Relaxed crystal structures

MgAg3 (I4/mmm), relaxed in r2SCAN:
{"group": "I4/mmm", "cell": {"a": 4.118, "c": 16.438}, "sites": [["Mg", "4e", 0, 0, 0.1265], ["Ag", "4c", 0, 0.5, 0], ["Ag", "4d", 0, 0.5, 0.25], ["Ag", "4e", 0, 0, 0.3763]]}

Mg3Ag4Zn (I4/mmm), relaxed in r2SCAN:
{"group": "I4/mmm", "cell": {"a": 4.588, "c": 13.121}, "sites": [["Zn", "2a", 0, 0, 0], ["Mg", "2b", 0, 0, 0.5], ["Mg", "4e", 0, 0, 0.2468], ["Ag", "8g", 0, 0.5, 0.1206]]}

LiAg2Al (Fm-3m), relaxed in r2SCAN:
{"group": "Fm-3m", "cell": {"a": 6.285}, "sites": [["Al", "4a", 0, 0, 0], ["Li", "4b", 0.5, 0.5, 0.5], ["Ag", "8c", 0.25, 0.25, 0.25]]}

LiAg3ZnAl (I4/mmm), relaxed in r2SCAN:
{"group": "I4/mmm", "cell": {"a": 4.461, "c": 18.722}, "sites": [["Zn", "2a", 0, 0, 0], ["Zn", "2b", 0, 0, 0.5], ["Li", "4e", 0, 0, 0.1671], ["Al", "4e", 0, 0, 0.3337], ["Ag", "4d", 0, 0.5, 0.25], ["Ag", "8g", 0, 0.5, 0.0835]]}

Li3Cu2Ag4Al3 (I4/mmm), relaxed in r2SCAN:
{"group": "I4/mmm", "cell": {"a": 4.315, "c": 18.702}, "sites": [["Al", "2a", 0, 0, 0], ["Li", "2b", 0, 0, 0.5], ["Li", "4e", 0, 0, 0.1734], ["Al", "4e", 0, 0, 0.322], ["Cu", "4d", 0, 0.5, 0.25], ["Ag", "8g", 0, 0.5, 0.0879]]}

Li3Cu2Ag4Ga3 (I4/mmm), relaxed in r2SCAN:
{"group": "I4/mmm", "cell": {"a": 4.293, "c": 18.949}, "sites": [["Ga", "2a", 0, 0, 0], ["Li", "2b", 0, 0, 0.5], ["Li", "4e", 0, 0, 0.1739], ["Ga", "4e", 0, 0, 0.3201], ["Cu", "4d", 0, 0.5, 0.25], ["Ag", "8g", 0, 0.5, 0.0887]]}

Li3Pd2Ag4Al3 (I4/mmm), relaxed in r2SCAN:
{"group": "I4/mmm", "cell": {"a": 4.327, "c": 19.026}, "sites": [["Al", "2a", 0, 0, 0], ["Li", "2b", 0, 0, 0.5], ["Li", "4e", 0, 0, 0.1695], ["Al", "4e", 0, 0, 0.3217], ["Pd", "4d", 0, 0.5, 0.25], ["Ag", "8g", 0, 0.5, 0.0873]]}

Li2Ag7Al3 (I4/mmm), relaxed in r2SCAN:
{"group": "I4/mmm", "cell": {"a": 4.463, "c": 19.18}, "sites": [["Al", "2a", 0, 0, 0], ["Ag", "2b", 0, 0, 0.5], ["Li", "4e", 0, 0, 0.1692], ["Al", "4e", 0, 0, 0.3315], ["Ag", "4d", 0, 0.5, 0.25], ["Ag", "8g", 0, 0.5, 0.0889]]}

LiMgAg3Al (I4/mmm), relaxed in r2SCAN:
{"group": "I4/mmm", "cell": {"a": 4.512, "c": 19.308}, "sites": [["Mg", "2a", 0, 0, 0], ["Mg", "2b", 0, 0, 0.5], ["Li", "4e", 0, 0, 0.171], ["Al", "4e", 0, 0, 0.3306], ["Ag", "4d", 0, 0.5, 0.25], ["Ag", "8g", 0, 0.5, 0.0916]]}

Li2CuAg2Al (I4/mmm), relaxed in r2SCAN:
{"group": "I4/mmm", "cell": {"a": 4.316, "c": 18.555}, "sites": [["Li", "2a", 0, 0, 0], ["Li", "2b", 0, 0, 0.5], ["Li", "4e", 0, 0, 0.1744], ["Al", "4e", 0, 0, 0.3235], ["Cu", "4d", 0, 0.5, 0.25], ["Ag", "8g", 0, 0.5, 0.0883]]}

SrAg2Ge2 (I4/mmm), relaxed in r2SCAN:
{"group": "I4/mmm", "cell": {"a": 4.469, "c": 10.767}, "sites": [["Sr", "2a", 0, 0, 0], ["Ag", "4d", 0, 0.5, 0.25], ["Ge", "4e", 0, 0, 0.3861]]}
